Relaxed crystal structures

YbGa5 (I4/mmm), relaxed in r2SCAN+rVV10:
{"group": "I4/mmm", "cell": {"a": 4.208, "c": 25.766}, "sites": [["Yb", "4e", 0, 0, 0.1475], ["Ga", "4d", 0, 0.5, 0.25], ["Ga", "4e", 0, 0, 0.306], ["Ga", "4e", 0, 0, 0.3989], ["Ga", "8g", 0, 0.5, 0.0474]]}

Yb4Sb2O (I4/mmm), relaxed in r2SCAN+rVV10:
{"group": "I4/mmm", "cell": {"a": 4.615, "c": 15.895}, "sites": [["Yb", "4c", 0, 0.5, 0], ["Yb", "4e", 0, 0, 0.164], ["Sb", "4e", 0, 0, 0.361], ["O", "2a", 0, 0, 0]]}

YbC2 (I4/mmm), relaxed in r2SCAN+rVV10:
{"group": "I4/mmm", "cell": {"a": 3.657, "c": 6.154}, "sites": [["Yb", "2a", 0, 0, 0], ["C", "4e", 0, 0, 0.3965]]}

Cs2YbI2Cl2 (I4/mmm), relaxed in r2SCAN+rVV10:
{"group": "I4/mmm", "cell": {"a": 5.427, "c": 18.782}, "sites": [["Cs", "4e", 0, 0, 0.3686], ["Yb", "2a", 0, 0, 0], ["Cl", "4c", 0, 0.5, 0], ["I", "4e", 0, 0, 0.1653]]}

Cs2YbI2Br2 (I4/mmm), relaxed in r2SCAN+rVV10:
{"group": "I4/mmm", "cell": {"a": 5.649, "c": 18.927}, "sites": [["Cs", "4e", 0, 0, 0.3648], ["Yb", "2a", 0, 0, 0], ["Br", "4c", 0, 0.5, 0], ["I", "4e", 0, 0, 0.164]]}

Cs2YbI4 (I4/mmm), relaxed in r2SCAN+rVV10:
{"group": "I4/mmm", "cell": {"a": 6.034, "c": 19.026}, "sites": [["Cs", "4e", 0, 0, 0.3609], ["Yb", "2a", 0, 0, 0], ["I", "4c", 0, 0.5, 0], ["I", "4e", 0, 0, 0.163]]}

Rb2YbI2Cl2 (I4/mmm), relaxed in r2SCAN+rVV10:
{"group": "I4/mmm", "cell": {"a": 5.331, "c": 18.242}, "sites": [["Rb", "4e", 0, 0, 0.3691], ["Yb", "2a", 0, 0, 0], ["Cl", "4c", 0, 0.5, 0], ["I", "4e", 0, 0, 0.1693]]}

Cs2YbI2F2 (I4/mmm), relaxed in r2SCAN+rVV10:
{"group": "I4/mmm", "cell": {"a": 4.898, "c": 18.138}, "sites": [["Cs", "4e", 0, 0, 0.3876], ["Yb", "2a", 0, 0, 0], ["F", "4c", 0, 0.5, 0], ["I", "4e", 0, 0, 0.1722]]}

Cs2YbI4 (Cmce), no spin, relaxed in r2SCAN+rVV10:
{"group": "Cmce", "cell": {"a": 8.45, "b": 18.911, "c": 8.676}, "sites": [["Yb", "4a", 0, 0, 0], ["Cs", "8f", 0, 0.3613, 0.018], ["I", "8e", 0.25, 0.0106, 0.25], ["I", "8f", 0, 0.1633, 0.9713]]}

Cs2YbI2Br2 (I4/mmm), relaxed in r2SCAN+rVV10:
{"group": "I4/mmm", "cell": {"a": 6.05, "c": 17.847}, "sites": [["Cs", "4e", 0, 0, 0.3562], ["Yb", "2a", 0, 0, 0], ["I", "4c", 0, 0.5, 0], ["Br", "4e", 0, 0, 0.16]]}

Cs2YbI2Br2 (Cmmm), relaxed in r2SCAN+rVV10:
{"group": "Cmmm", "cell": {"a": 7.185, "b": 18.705, "c": 4.392}, "sites": [["Cs", "4i", 0, 0.1645, 0], ["Yb", "2c", 0.5, 0, 0.5], ["I", "4j", 0, 0.332, 0.5], ["Br", "4g", 0.243, 0, 0]]}

K2YbI2Br2 (Pbam), no spin, relaxed in r2SCAN+rVV10:
{"group": "Pbam", "cell": {"a": 8.209, "b": 14.617, "c": 4.454}, "sites": [["Yb", "2a", 0, 0, 0], ["K", "4h", 0.065, 0.3416, 0.5], ["Br", "4h", 0.2264, 0.0386, 0.5], ["I", "4g", 0.3739, 0.3012, 0]]}
